Relaxed surfaces of GaSi23 (Pm-3n)

Miller indices refer to the conventional cell with roughly a = 10.2 Å. A slab's termination, or an adsorbate's site, needn't be the most stable one. Unless it was free, the lattice is the bulk crystal's, which may come from another functional.

A (211) slab (6 Ga and 138 Si atoms), relaxed in r2SCAN with the first 56 atoms held:
144
Lattice="14.4112 0 0 0 17.65 0 0 0 27.0358" pbc="T T F"
Ga 7.206 0 11.438
Si 7.206 3.236 11.438
Si 3.603 4.413 11.438
Si 7.206 5.589 11.438
Ga 7.206 8.825 11.438
Si 7.206 12.061 11.438
Si 10.808 13.238 11.438
Si 7.206 14.414 11.438
Si 4.985 6.324 11.746
Si 9.426 15.149 11.746
Si 10.269 7.701 12.233
Si 4.142 16.526 12.233
Si 13.568 1.818 12.547
Si 0 4.02 12.547
Si 12.61 7.354 12.478
Si 0.844 10.643 12.547
Si 0 12.845 12.547
Si 1.801 16.179 12.478
Si 4.563 1.079 12.963
Si 9.848 1.079 12.963
Si 4.563 9.904 12.963
Si 9.848 9.904 12.963
Si 8.582 6.324 13.207
Si 5.829 15.149 13.207
Si 2.22 4.066 13.342
Si 12.191 12.891 13.342
Si 0.844 0.44 13.521
Si 8.049 2.502 13.514
Si 13.568 9.265 13.521
Si 6.362 11.327 13.514
Si 4.985 7.701 13.694
Si 9.426 16.526 13.694
Si 13.035 5.443 13.829
Si 1.377 14.268 13.829
Si 2.642 1.863 14.073
Si 11.769 1.863 14.073
Si 2.642 10.688 14.073
Si 11.769 10.688 14.073
Si 6.362 1.124 14.488
Si 7.206 7.746 14.489
Si 8.049 9.949 14.488
Si 7.206 16.571 14.489
Si 9.007 4.413 14.558
Si 5.404 13.238 14.558
Si 11.347 4.066 14.803
Si 3.064 12.891 14.803
Si 2.22 5.443 15.29
Si 12.191 14.268 15.29
Ga 0 2.942 15.598
Si 0 6.178 15.598
Si 3.603 7.354 15.598
Si 0 8.531 15.598
Ga 0 11.767 15.598
Si 0 15.003 15.598
Si 10.808 16.179 15.598
Si 0 17.356 15.598
Si 2.156 17.114 6.573
Si 14.098 2.894 6.897
Ga 13.878 5.729 7.21
Si 0.559 0.81 7.735
Si 3.114 1.297 7.66
Si 1.778 3.075 7.951
Ga 13.326 12.15 8.337
Si 9.086 4.413 8.372
Si 5.259 13.187 8.397
Si 6.464 7.679 8.472
Si 11.842 7.016 8.606
Si 2.583 15.906 8.63
Si 3.091 13.637 8.697
Si 11.9 15.91 8.681
Si 7.947 16.524 8.664
Si 7.146 0.946 8.777
Si 11.221 4.817 8.897
Si 7.307 9.72 8.929
Si 13.029 3.353 9.047
Si 2.585 6.89 9.017
Si 1.324 12.185 9.036
Si 4.858 1.141 9.241
Si 9.543 10.038 9.199
Si 8.139 6.328 9.382
Si 6.255 15.087 9.38
Si 13.676 17.313 9.379
Si 2.141 4.695 9.609
Si 8.614 2.532 9.672
Si 5.786 11.325 9.696
Si 12.273 13.943 9.747
Si 4.58 7.73 9.84
Si 9.978 7.81 9.827
Si 1.013 8.156 9.881
Si 9.971 16.539 9.851
Si 4.471 16.553 9.875
Si 13.463 6.979 10.306
Si 0.926 15.903 10.295
Si 12.607 1.473 10.417
Si 14.346 4.797 10.354
Si 1.778 10.292 10.389
Si 0.124 13.705 10.387
Si 10.276 1.109 10.626
Si 4.115 9.921 10.621
Si 9.418 11.331 11.144
Si 4.982 2.52 11.158
Si 12.197 0.442 15.906
Si 2.22 9.247 15.873
Si 3.075 1.833 16.416
Si 11.306 10.667 16.4
Si 5.4 1.427 16.644
Si 8.975 10.309 16.634
Si 8.019 4.798 16.667
Si 7.247 7.012 16.712
Si 6.288 13.594 16.725
Si 7.078 15.811 16.706
Si 2.695 12.884 17.141
Si 9.283 15.34 17.133
Si 6.13 3.564 17.193
Si 11.762 3.877 17.17
Si 2.624 4.031 17.192
Si 11.641 12.877 17.173
Si 13.002 9.278 17.342
Si 1.426 0.397 17.355
Si 5.039 7.099 17.462
Si 13.539 5.383 17.657
Si 7.9 12.137 17.65
Si 0.951 14.39 17.669
Si 2.324 10.643 17.776
Si 12.081 1.675 17.903
Si 4.601 4.892 18.02
Si 9.897 4.944 17.978
Si 5.79 17.224 18.032
Si 14.331 2.038 18.084
Si 8.478 8.493 18.087
Si 3.986 15.875 18.221
Si 10.318 7.107 18.318
Si 0.056 10.83 18.279
Si 13.68 12.905 18.305
Si 9.71 13.516 18.309
Si 4.575 13.612 18.329
Si 12.529 7.332 18.519
Si 0.782 4.059 18.623
Si 1.827 16.261 18.842
Si 5.388 8.738 19.127
Si 6.596 11.051 19.32
Si 4.045 10.525 19.355
Si 7.442 9.025 20.19
Si 4.969 12.404 20.385

A (210) slab (6 Ga and 138 Si atoms), relaxed in r2SCAN with the first 52 atoms held:
144
Lattice="10.1903 0 0 0 22.7861 0 0 0 27.3058" pbc="T T F"
Si 3.902 21.912 11.221
Si 6.288 21.912 11.221
Si 1.868 7.064 11.527
Si 8.322 7.064 11.527
Si 3.14 5.091 11.759
Si 7.051 5.091 11.759
Si 0 13.672 11.831
Si 0 17.892 11.907
Si 1.193 1.749 12.096
Si 8.997 1.749 12.096
Si 3.227 8.887 12.135
Si 6.963 8.887 12.135
Si 1.955 12.46 12.437
Si 8.235 12.46 12.437
Si 5.095 14.735 12.633
Si 1.868 19.064 12.742
Si 8.322 19.064 12.742
Si 2.548 0 12.97
Si 7.643 0 12.97
Si 5.095 5.697 12.97
Si 0 7.028 12.966
Ga 5.095 11.393 12.97
Si 0 15.758 12.974
Si 5.095 17.09 12.97
Si 1.868 3.722 13.198
Si 8.322 3.722 13.198
Si 5.095 8.051 13.307
Si 1.955 10.326 13.504
Si 8.235 10.326 13.504
Si 3.227 13.9 13.806
Si 6.963 13.9 13.806
Si 1.193 21.037 13.845
Si 8.997 21.037 13.845
Si 0 4.894 14.033
Si 0 9.114 14.11
Si 3.14 17.695 14.182
Si 7.051 17.695 14.182
Si 1.868 15.722 14.413
Si 8.322 15.722 14.413
Si 3.902 0.874 14.719
Si 6.288 0.874 14.719
Si 3.227 3.114 15.021
Si 6.963 3.114 15.021
Si 5.095 4.553 15.056
Ga 0 18.229 15.249
Si 5.095 9.118 15.442
Si 3.227 10.558 15.477
Si 6.963 10.558 15.477
Si 3.902 12.797 15.779
Si 6.288 12.797 15.779
Si 1.868 20.735 16.084
Si 8.322 20.735 16.084
Ga 5.095 19.362 6.506
Si 3.235 14.076 7.015
Si 6.956 14.076 7.015
Si 0 4.174 7.367
Si 2.156 15.992 7.53
Si 8.034 15.992 7.53
Si 3.203 18.009 7.536
Si 6.987 18.009 7.536
Si 0 22.681 7.455
Si 5.095 1.018 7.959
Si 1.127 10.846 8.137
Si 9.063 10.846 8.137
Si 5.095 14.816 8.336
Si 1.733 21.561 8.33
Si 8.457 21.561 8.33
Si 0 2.062 8.409
Si 1.731 5.281 8.4
Si 8.459 5.281 8.4
Si 0 16.121 8.428
Si 2.512 9.142 8.47
Si 7.678 9.142 8.47
Si 1.937 12.96 8.626
Si 8.253 12.96 8.626
Si 5.095 17.191 8.725
Si 5.095 3.026 8.955
Si 1.961 19.345 8.986
Si 8.229 19.345 8.986
Si 3.283 0.228 9.241
Si 6.907 0.228 9.241
Si 1.209 7.382 9.274
Si 8.982 7.382 9.274
Si 0 14.002 9.486
Si 0 18.168 9.564
Si 3.129 3.964 9.68
Si 7.061 3.964 9.68
Si 1.871 1.994 9.855
Si 8.319 1.994 9.855
Ga 0 4.632 10.147
Si 3.906 10.015 10.166
Si 6.284 10.015 10.166
Si 3.249 12.276 10.456
Si 6.941 12.276 10.456
Si 5.095 13.727 10.491
Si 5.095 18.231 10.878
Si 3.241 19.665 10.943
Si 6.949 19.665 10.943
Si 3.163 18.769 16.307
Si 7.027 18.769 16.307
Si 0 4.512 16.366
Si 0 8.725 16.435
Si 1.193 15.401 16.662
Si 8.997 15.401 16.662
Si 3.213 22.551 16.669
Si 6.977 22.551 16.669
Si 1.935 3.308 16.997
Si 8.256 3.308 16.997
Si 5.095 5.54 17.225
Si 1.903 9.831 17.284
Si 8.287 9.831 17.284
Si 0 6.605 17.46
Si 5.095 7.939 17.549
Si 0 20.866 17.509
Si 2.61 13.715 17.552
Si 7.58 13.715 17.552
Si 5.095 19.353 17.563
Si 1.913 17.354 17.736
Si 8.278 17.354 17.736
Si 1.101 11.96 17.823
Si 9.089 11.96 17.823
Si 5.095 21.722 17.819
Si 1.8 1.132 18.005
Si 8.39 1.132 18.005
Ga 5.095 2.654 18.027
Si 0 18.604 17.972
Si 3.188 4.721 18.409
Si 7.003 4.721 18.409
Si 2.076 6.741 18.5
Si 8.115 6.741 18.5
Si 3.2 8.649 18.831
Si 6.991 8.649 18.831
Si 0 22.747 18.966
Si 3.694 16.773 19.136
Si 6.496 16.773 19.136
Si 3.924 14.525 19.322
Si 6.267 14.525 19.322
Ga 0 9.778 19.512
Si 3.497 1.436 19.578
Si 6.694 1.436 19.578
Si 5.095 18.461 19.823
Si 5.095 22.604 20.016
Si 3.925 3.572 20.322
Si 6.265 3.572 20.322

A (210) slab (10 Ga and 230 Si atoms), relaxed in r2SCAN with the first 52 atoms held:
240
Lattice="10.1903 0 0 0 22.7861 0 0 0 36.4202" pbc="T T F"
Si 3.902 12.797 15.779
Si 6.288 12.797 15.779
Si 1.868 20.735 16.084
Si 8.322 20.735 16.084
Si 3.14 18.762 16.316
Si 7.051 18.762 16.316
Si 0 4.557 16.388
Si 0 8.777 16.464
Si 1.193 15.421 16.653
Si 8.997 15.421 16.653
Si 3.227 22.558 16.692
Si 6.963 22.558 16.692
Si 1.955 3.346 16.994
Si 8.235 3.346 16.994
Si 5.095 5.62 17.19
Si 1.868 9.95 17.3
Si 8.322 9.95 17.3
Ga 5.095 2.279 17.528
Si 0 6.643 17.531
Si 5.095 7.975 17.528
Si 2.548 13.672 17.528
Si 7.643 13.672 17.528
Si 5.095 19.368 17.528
Si 0 20.7 17.524
Si 1.868 17.393 17.755
Si 8.322 17.393 17.755
Si 5.095 21.723 17.865
Si 1.955 1.212 18.061
Si 8.235 1.212 18.061
Si 3.227 4.785 18.363
Si 6.963 4.785 18.363
Si 1.193 11.923 18.402
Si 8.997 11.923 18.402
Si 0 18.566 18.591
Si 0 0 18.667
Si 3.14 8.581 18.739
Si 7.051 8.581 18.739
Si 1.868 6.608 18.971
Si 8.322 6.608 18.971
Si 3.902 14.546 19.277
Si 6.288 14.546 19.277
Si 3.227 16.786 19.578
Si 6.963 16.786 19.578
Si 5.095 18.225 19.614
Ga 0 9.114 19.806
Si 5.095 0.004 19.999
Si 3.227 1.443 20.034
Si 6.963 1.443 20.034
Si 3.902 3.683 20.336
Si 6.288 3.683 20.336
Si 1.868 11.621 20.642
Si 8.322 11.621 20.642
Ga 5.095 19.351 6.527
Si 3.232 14.07 6.99
Si 6.958 14.07 6.99
Si 0 4.163 7.374
Si 2.156 15.982 7.535
Si 8.034 15.982 7.535
Si 0 22.679 7.511
Si 3.2 18.001 7.554
Si 6.99 18.001 7.554
Si 5.095 1.02 7.97
Si 1.122 10.822 8.16
Si 9.069 10.822 8.16
Si 5.095 14.81 8.313
Si 0 2.066 8.44
Si 1.721 5.274 8.433
Si 8.47 5.274 8.433
Si 2.564 9.115 8.36
Si 7.626 9.115 8.36
Si 0 16.127 8.436
Si 1.74 21.559 8.362
Si 8.45 21.559 8.362
Si 1.919 12.952 8.593
Si 8.271 12.952 8.593
Si 5.095 17.18 8.735
Si 5.095 3.021 8.994
Si 1.958 19.34 8.998
Si 8.232 19.34 8.998
Si 1.213 7.401 9.247
Si 8.977 7.401 9.247
Si 3.294 0.223 9.266
Si 6.896 0.223 9.266
Si 0 14.003 9.474
Si 0 18.165 9.588
Si 3.132 3.97 9.716
Si 7.059 3.97 9.716
Si 1.879 1.991 9.871
Si 8.311 1.991 9.871
Si 3.902 10.012 10.117
Si 6.288 10.012 10.117
Ga 0 4.649 10.183
Si 3.235 12.285 10.426
Si 6.955 12.285 10.426
Si 5.095 13.74 10.485
Si 5.095 18.222 10.887
Si 3.237 19.649 10.951
Si 6.953 19.649 10.951
Si 3.91 21.887 11.244
Si 6.281 21.887 11.244
Si 1.889 7.096 11.495
Si 8.301 7.096 11.495
Si 3.129 5.117 11.788
Si 7.061 5.117 11.788
Si 0 13.667 11.817
Si 0 17.872 11.936
Si 1.193 1.728 12.101
Si 8.997 1.728 12.101
Si 3.234 8.911 12.114
Si 6.956 8.911 12.114
Ga 5.095 11.408 12.406
Si 1.957 12.464 12.417
Si 8.233 12.464 12.417
Si 5.095 14.742 12.64
Si 1.868 19.056 12.75
Si 8.323 19.056 12.75
Si 0 7.033 12.922
Si 5.095 5.71 12.976
Si 0 15.738 12.983
Si 5.095 17.092 12.977
Si 2.55 22.776 12.975
Si 7.641 22.776 12.975
Si 1.851 3.722 13.185
Si 8.339 3.722 13.185
Si 5.095 8.065 13.3
Si 1.955 10.334 13.494
Si 8.235 10.334 13.494
Si 3.224 13.894 13.803
Si 6.966 13.894 13.803
Si 1.192 21.03 13.846
Si 8.998 21.03 13.846
Si 0 4.904 14.026
Si 0 9.114 14.092
Si 3.138 17.688 14.188
Si 7.052 17.688 14.188
Si 1.872 15.71 14.415
Si 8.319 15.71 14.415
Si 3.903 0.875 14.719
Si 6.287 0.875 14.719
Si 3.217 3.12 15.007
Si 6.973 3.12 15.007
Si 5.095 4.555 15.056
Si 5.095 9.123 15.439
Si 3.223 10.56 15.474
Si 6.967 10.56 15.474
Ga 0 18.228 15.507
Si 3.142 9.644 20.882
Si 7.048 9.644 20.882
Si 0 18.239 20.958
Si 0 22.449 21.021
Si 1.194 6.316 21.214
Si 8.996 6.316 21.214
Si 3.225 13.442 21.249
Si 6.965 13.442 21.249
Si 1.959 17.029 21.551
Si 8.232 17.029 21.551
Si 5.095 19.294 21.747
Si 1.865 0.836 21.855
Si 8.325 0.836 21.855
Si 2.552 4.568 22.084
Si 7.638 4.568 22.084
Si 5.095 10.244 22.108
Si 0 11.587 22.082
Si 0 20.32 22.107
Si 5.095 21.648 22.087
Ga 5.095 15.766 22.186
Si 1.883 8.277 22.341
Si 8.308 8.277 22.341
Si 5.095 12.605 22.429
Si 1.96 14.895 22.612
Si 8.23 14.895 22.612
Si 1.195 2.818 22.941
Si 8.996 2.818 22.941
Si 3.222 18.468 22.923
Si 6.968 18.468 22.923
Si 0 9.452 23.148
Si 0 13.695 23.187
Si 3.136 22.249 23.294
Si 7.054 22.249 23.294
Si 1.871 20.279 23.545
Si 8.32 20.279 23.545
Si 3.903 5.443 23.833
Si 6.288 5.443 23.833
Si 3.226 7.674 24.177
Si 6.964 7.674 24.177
Si 5.095 9.109 24.206
Si 5.095 13.633 24.58
Si 3.248 15.103 24.583
Si 6.942 15.103 24.583
Si 3.909 17.354 24.887
Si 6.281 17.354 24.887
Ga 0 0.285 25.059
Si 1.875 2.52 25.173
Si 8.315 2.52 25.173
Si 3.143 0.546 25.411
Si 7.047 0.546 25.411
Si 0 9.069 25.488
Si 0 13.293 25.517
Si 3.214 4.333 25.788
Si 6.976 4.333 25.788
Si 1.188 19.996 25.787
Si 9.003 19.996 25.787
Si 1.928 7.87 26.14
Si 8.262 7.87 26.14
Si 5.095 10.093 26.375
Si 1.898 14.395 26.383
Si 8.292 14.395 26.383
Si 0 11.176 26.55
Si 0 2.526 26.643
Si 2.604 18.288 26.648
Si 7.586 18.288 26.648
Si 5.095 1.117 26.66
Si 5.095 12.488 26.7
Si 5.095 3.485 26.927
Si 1.101 16.525 26.92
Si 9.089 16.525 26.92
Si 1.822 21.984 26.886
Si 8.368 21.984 26.886
Si 1.797 5.686 27.124
Si 8.393 5.686 27.124
Ga 5.095 7.196 27.153
Si 3.179 9.284 27.55
Si 7.011 9.284 27.55
Si 2.06 11.3 27.623
Si 8.13 11.3 27.623
Si 0 0.424 27.775
Si 3.181 13.211 27.942
Si 7.009 13.211 27.942
Si 0 4.478 28.029
Si 3.669 21.357 28.191
Si 6.522 21.357 28.191
Si 3.926 19.115 28.391
Si 6.264 19.115 28.391
Ga 0 14.355 28.633
Si 3.491 5.983 28.701
Si 6.7 5.983 28.701
Si 5.095 0.227 28.905
Si 5.095 4.367 29.124
Si 3.927 8.115 29.446
Si 6.263 8.115 29.446

A (111) slab (4 Ga and 92 Si atoms), relaxed in r2SCAN with the first 39 atoms held:
96
Lattice="14.4112 0 0 7.2056 12.4805 0 0 0 26.2952" pbc="T T F"
Si 2.642 1.525 11.285
Si 11.769 1.525 11.285
Si 15.255 3.051 11.33
Si 7.206 9.43 11.285
Si 9.426 10.225 11.33
Si 18.553 11.686 11.33
Si 16.213 5.2 11.677
Si 10.808 8.32 11.677
Si 16.213 11.44 11.677
Si 8.049 1.11 12.024
Si 4.142 4.955 12.024
Si 9.426 6.416 12.024
Si 4.563 2.635 12.069
Si 9.848 2.635 12.069
Si 7.206 7.211 12.069
Si 13.568 2.077 12.707
Si 20.24 10.712 12.707
Si 9.426 12.173 12.707
Si 14.411 8.32 12.853
Ga 7.206 4.16 13.148
Si 0 0 13.442
Si 15.255 6.244 13.588
Si 12.191 8.628 13.588
Si 15.788 10.089 13.588
Si 7.206 1.109 14.226
Si 4.563 5.686 14.226
Si 9.848 5.686 14.226
Si 4.985 1.904 14.272
Si 10.269 3.365 14.272
Si 6.362 7.211 14.272
Si 3.603 0 14.618
Si 12.61 3.12 14.618
Si 5.404 9.36 14.618
Si 13.568 5.27 14.965
Si 11.769 6.795 15.011
Si 17.053 6.795 15.011
Si 17.475 9.115 14.965
Si 12.191 10.576 14.965
Si 14.411 11.371 15.011
Si 0 0 6.838
Si 12.428 0.34 7.988
Si 1.286 1.547 7.988
Si 7.902 10.593 7.988
Si 14.406 5.335 8.354
Si 11.829 9.817 8.354
Si 16.999 9.808 8.354
Si 5.478 1.032 8.72
Si 10.779 4.228 8.72
Si 5.36 7.221 8.72
Si 12.315 5.859 8.992
Si 17.591 7.736 8.992
Si 13.328 11.366 8.992
Si 3.146 0.742 9.104
Si 12.196 2.354 9.104
Si 14.424 3.143 9.095
Si 6.275 9.385 9.104
Si 9.921 10.898 9.095
Si 18.889 10.92 9.095
Ga 0 0 9.586
Si 15.762 6.548 9.788
Si 12.201 8.037 9.788
Si 15.271 10.376 9.788
Si 14.411 8.32 10.516
Si 6.34 1.991 10.657
Si 7.206 4.16 10.678
Si 9.518 4.495 10.657
Si 5.76 5.995 10.657
Si 8.643 2.335 15.634
Si 4.907 3.828 15.634
Si 7.206 4.16 15.635
Si 8.067 6.317 15.634
Si 0 0 15.757
Si 2.211 0.276 16.475
Si 13.066 1.777 16.475
Si 6.339 10.427 16.475
Ga 14.411 8.32 16.704
Si 11.268 0.514 17.211
Si 2.016 2.465 17.211
Si 16.58 5.927 17.177
Si 11.254 7.638 17.177
Si 8.332 9.502 17.211
Si 15.399 11.396 17.177
Si 14.34 5.127 17.256
Si 17.212 9.855 17.256
Si 11.681 9.978 17.256
Si 9.124 1.063 17.519
Si 3.564 4.047 17.519
Si 8.929 7.37 17.519
Si 14.356 2.865 18.1
Si 19.163 11.001 18.1
Si 9.714 11.095 18.1
Si 13.109 6.798 18.292
Si 16.381 7.953 18.292
Si 13.744 10.21 18.292
Ga 0 0 18.84
Si 14.411 8.32 19.464

A (211) slab (6 Ga and 138 Si atoms), relaxed in r2SCAN with the first 48 atoms held:
144
Lattice="14.4112 0 0 0 17.65 0 0 0 25.9334" pbc="T T F"
Si 10.269 7.701 11.13
Si 4.142 16.526 11.13
Si 13.568 1.818 11.445
Si 0 4.02 11.445
Si 12.61 7.354 11.375
Si 0.844 10.643 11.445
Si 0 12.845 11.445
Si 1.801 16.179 11.375
Si 4.563 1.079 11.861
Si 9.848 1.079 11.861
Si 4.563 9.904 11.861
Si 9.848 9.904 11.861
Si 8.582 6.324 12.104
Si 5.829 15.149 12.104
Si 2.22 4.066 12.24
Si 12.191 12.891 12.24
Si 0.844 0.44 12.419
Si 8.049 2.502 12.412
Si 13.568 9.265 12.419
Si 6.362 11.327 12.412
Si 4.985 7.701 12.591
Si 9.426 16.526 12.591
Si 13.035 5.443 12.727
Si 1.377 14.268 12.727
Si 2.642 1.863 12.97
Si 11.769 1.863 12.97
Si 2.642 10.688 12.97
Si 11.769 10.688 12.97
Si 6.362 1.124 13.386
Si 7.206 7.746 13.386
Si 8.049 9.949 13.386
Si 7.206 16.571 13.386
Si 9.007 4.413 13.456
Si 5.404 13.238 13.456
Si 11.347 4.066 13.701
Si 3.064 12.891 13.701
Si 2.22 5.443 14.188
Si 12.191 14.268 14.188
Ga 0 2.942 14.496
Si 0 6.178 14.496
Si 3.603 7.354 14.496
Si 0 8.531 14.496
Ga 0 11.767 14.496
Si 0 15.003 14.496
Si 10.808 16.179 14.496
Si 0 17.356 14.496
Si 12.191 0.44 14.803
Si 2.22 9.265 14.803
Si 8.857 4.328 6.925
Si 5.554 13.153 6.925
Si 6.452 7.678 7.35
Si 7.959 16.503 7.35
Si 11.066 4.602 7.523
Si 3.346 13.427 7.523
Si 7.158 0.949 7.707
Si 7.253 9.774 7.707
Si 4.913 1.232 8.107
Si 11.742 6.639 8.138
Si 9.498 10.057 8.107
Si 2.669 15.464 8.138
Si 8.123 6.256 8.201
Si 6.288 15.081 8.201
Si 2.313 4.515 8.317
Si 0.902 8.338 8.278
Si 12.098 13.34 8.317
Si 13.51 17.163 8.278
Si 12.834 3.517 8.364
Si 2.53 6.789 8.354
Si 1.577 12.342 8.364
Si 11.881 15.614 8.354
Si 8.631 2.579 8.535
Si 5.78 11.404 8.535
Si 4.601 7.747 8.774
Si 9.869 7.828 8.763
Si 9.81 16.572 8.774
Si 4.542 16.653 8.763
Si 0.154 4.817 9.217
Si 14.258 13.642 9.217
Si 12.608 1.398 9.322
Si 13.705 7.005 9.29
Si 1.803 10.223 9.322
Si 0.707 15.83 9.29
Si 10.253 1.116 9.52
Si 4.158 9.941 9.52
Ga 7.459 8.554 9.946
Ga 6.952 17.379 9.946
Si 5.015 2.536 10.075
Si 9.396 11.361 10.075
Si 7.241 3.248 10.331
Si 3.601 4.446 10.329
Si 7.249 5.585 10.32
Si 7.17 12.073 10.331
Si 10.811 13.271 10.329
Si 7.162 14.41 10.32
Si 5.032 6.329 10.642
Si 9.38 15.154 10.642
Si 3.107 1.879 15.317
Si 11.304 10.704 15.317
Si 5.432 1.472 15.537
Si 8.979 10.297 15.537
Si 8.101 4.721 15.61
Si 7.284 6.924 15.564
Si 6.311 13.546 15.61
Si 7.127 15.749 15.564
Si 11.689 4.043 16.053
Si 2.836 4.108 16.133
Si 2.723 12.868 16.053
Si 11.575 12.933 16.133
Si 1.426 0.459 16.24
Si 12.985 9.284 16.24
Si 5.069 6.907 16.303
Si 9.342 15.732 16.303
Si 6.441 3.336 16.566
Si 13.481 5.496 16.556
Si 7.97 12.161 16.566
Si 0.93 14.321 16.556
Si 12.105 1.819 16.708
Si 2.306 10.644 16.708
Si 8.54 8.399 16.919
Si 5.871 17.224 16.919
Si 14.382 2.019 17.181
Si 10.337 6.966 17.227
Si 0.029 10.844 17.181
Si 4.074 15.791 17.227
Si 0.783 4.087 17.257
Si 9.789 4.707 17.262
Si 13.629 12.912 17.257
Si 4.622 13.532 17.262
Si 4.735 4.82 17.441
Si 9.676 13.645 17.441
Si 12.491 7.395 17.506
Si 1.92 16.22 17.506
Si 5.4 8.721 17.796
Si 9.011 17.546 17.796
Si 7.803 2.17 18.165
Si 6.609 10.995 18.165
Si 10.374 1.614 18.279
Si 4.038 10.439 18.279
Ga 6.745 6.23 18.865
Ga 7.666 15.055 18.865
Si 6.98 0.074 19.006
Si 7.431 8.899 19.006
Si 9.4 3.481 19.317
Si 5.011 12.306 19.317

A (310) slab (8 Ga and 184 Si atoms), relaxed in r2SCAN with the first 83 atoms held:
192
Lattice="10.1903 0 0 0 32.2244 0 0 0 27.7688" pbc="T T F"
Si 3.227 1.182 11.185
Si 6.963 1.182 11.185
Si 1.868 17.294 11.185
Si 8.322 17.294 11.185
Si 1.193 22.801 11.319
Si 8.997 22.801 11.319
Si 5.095 2.601 11.424
Si 3.227 12.031 11.507
Si 6.963 12.031 11.507
Si 3.14 26.157 11.458
Si 7.051 26.157 11.458
Si 1.868 28.143 11.507
Si 8.322 28.143 11.507
Si 2.548 20.946 11.937
Si 7.643 20.946 11.937
Si 1.868 13.749 12.367
Si 8.322 13.749 12.367
Si 3.14 15.735 12.417
Si 7.051 15.735 12.417
Si 3.227 29.861 12.367
Si 6.963 29.861 12.367
Si 5.095 7.066 12.451
Si 1.193 19.091 12.555
Si 8.997 19.091 12.555
Si 0 2.417 12.743
Si 3.227 8.486 12.689
Si 6.963 8.486 12.689
Si 1.868 24.598 12.689
Si 8.322 24.598 12.689
Si 5.095 26.585 12.743
Si 0 27.904 12.927
Si 1.955 1.132 13.171
Si 8.235 1.132 13.171
Si 3.902 10.66 13.304
Si 6.288 10.66 13.304
Si 0 6.584 13.415
Si 5.095 28.869 13.409
Ga 5.095 0 13.548
Ga 0 16.112 13.548
Si 5.095 3.356 13.687
Si 0 25.641 13.682
Si 3.902 21.564 13.792
Si 6.288 21.564 13.792
Si 1.955 31.093 13.926
Si 8.235 31.093 13.926
Si 0 4.32 14.169
Si 5.095 5.639 14.354
Si 1.868 7.626 14.408
Si 8.322 7.626 14.408
Si 3.227 23.739 14.408
Si 6.963 23.739 14.408
Si 0 29.808 14.354
Si 1.193 13.134 14.541
Si 8.997 13.134 14.541
Si 5.095 25.158 14.646
Si 3.227 2.363 14.73
Si 6.963 2.363 14.73
Si 3.14 16.489 14.68
Si 7.051 16.489 14.68
Si 1.868 18.475 14.73
Si 8.322 18.475 14.73
Si 2.548 11.279 15.16
Si 7.643 11.279 15.16
Si 1.868 4.082 15.589
Si 8.322 4.082 15.589
Si 3.14 6.068 15.639
Si 7.051 6.068 15.639
Si 3.227 20.194 15.589
Si 6.963 20.194 15.589
Si 5.095 29.623 15.673
Si 1.193 9.423 15.778
Si 8.997 9.423 15.778
Si 1.868 14.931 15.911
Si 8.322 14.931 15.911
Si 3.227 31.043 15.911
Si 6.963 31.043 15.911
Si 5.095 16.918 15.965
Si 0 24.974 15.965
Si 0 18.237 16.15
Si 1.955 23.689 16.393
Si 8.235 23.689 16.393
Si 3.902 0.993 16.527
Si 6.288 0.993 16.527
Si 5.095 22.595 6.65
Si 0 25.788 6.92
Si 3.925 8.761 7.363
Si 6.265 8.761 7.363
Si 0 23.62 7.798
Si 3.204 3.544 8.194
Si 6.986 3.544 8.194
Si 5.095 12.431 8.173
Si 1.672 26.762 8.201
Si 8.518 26.762 8.201
Si 3.491 10.776 8.383
Si 6.699 10.776 8.383
Si 5.095 24.283 8.371
Si 1.127 0.123 8.596
Si 9.063 0.123 8.596
Si 3.796 22.043 8.591
Si 6.394 22.043 8.591
Si 2.083 5.369 8.755
Si 8.108 5.369 8.755
Si 2.473 30.61 8.823
Si 7.718 30.61 8.823
Si 3.191 7.367 9.104
Si 6.999 7.367 9.104
Si 1.893 23.332 9.146
Si 8.297 23.332 9.146
Si 3.163 25.323 9.248
Si 7.027 25.323 9.248
Si 0 12.119 9.271
Si 3.089 18.162 9.329
Si 7.101 18.162 9.329
Si 1.197 28.745 9.313
Si 8.993 28.745 9.313
Si 1.909 2.111 9.485
Si 8.281 2.111 9.485
Si 5.095 4.08 9.519
Ga 0 25.438 9.633
Si 0 5.331 9.777
Ga 5.095 9.379 9.76
Si 5.095 17.227 9.846
Si 1.817 10.841 10.01
Si 8.373 10.841 10.01
Si 3.91 20.233 10.123
Si 6.28 20.233 10.123
Si 5.095 6.404 10.165
Si 0 3.068 10.474
Si 5.095 13.03 10.464
Si 3.908 31.232 10.57
Si 6.282 31.232 10.57
Si 1.936 8.553 10.707
Si 8.254 8.553 10.707
Si 0 16.068 10.78
Si 0 13.787 10.951
Si 0 7.263 11.152
Si 5.095 15.301 11.192
Si 5.095 19.201 16.625
Si 0 29.18 16.634
Si 0 15.959 16.911
Si 5.095 25.803 16.939
Si 3.909 11.932 16.998
Si 6.281 11.932 16.998
Si 1.908 21.423 17.095
Si 8.282 21.423 17.095
Ga 0 6.28 17.306
Si 0 26.923 17.28
Si 0 20.196 17.395
Ga 5.095 22.945 17.353
Si 3.264 14.114 17.626
Si 6.926 14.114 17.626
Si 5.095 28.137 17.556
Si 1.941 30.079 17.627
Si 8.249 30.079 17.627
Si 1.207 3.485 17.784
Si 8.983 3.485 17.784
Si 5.095 15.555 17.847
Si 3.114 6.898 17.856
Si 7.076 6.898 17.856
Si 1.867 8.875 17.96
Si 8.323 8.875 17.96
Si 3.184 24.875 18.029
Si 7.006 24.875 18.029
Si 2.462 1.6 18.282
Si 7.728 1.6 18.282
Si 1.13 32.075 18.48
Si 9.061 32.075 18.48
Si 1.958 26.767 18.644
Si 8.232 26.767 18.644
Si 5.095 7.71 18.683
Si 3.575 21.413 18.742
Si 6.615 21.413 18.742
Si 3.252 10.562 18.789
Si 6.938 10.562 18.789
Si 3.237 28.648 18.927
Si 6.953 28.648 18.927
Si 1.754 5.411 18.981
Si 8.437 5.411 18.981
Si 0 14.757 18.952
Si 5.095 19.666 18.956
Si 0 8.67 19.4
Si 2.067 14.088 19.69
Si 8.123 14.088 19.69
Si 3.923 23.449 19.76
Si 6.267 23.449 19.76
Si 5.095 9.596 19.864
Si 1.662 11.857 19.894
Si 8.528 11.857 19.894
Ga 0 26.322 20.016
Si 0 6.405 20.061
Ga 5.095 14.947 20.263
Si 0 10.607 20.795
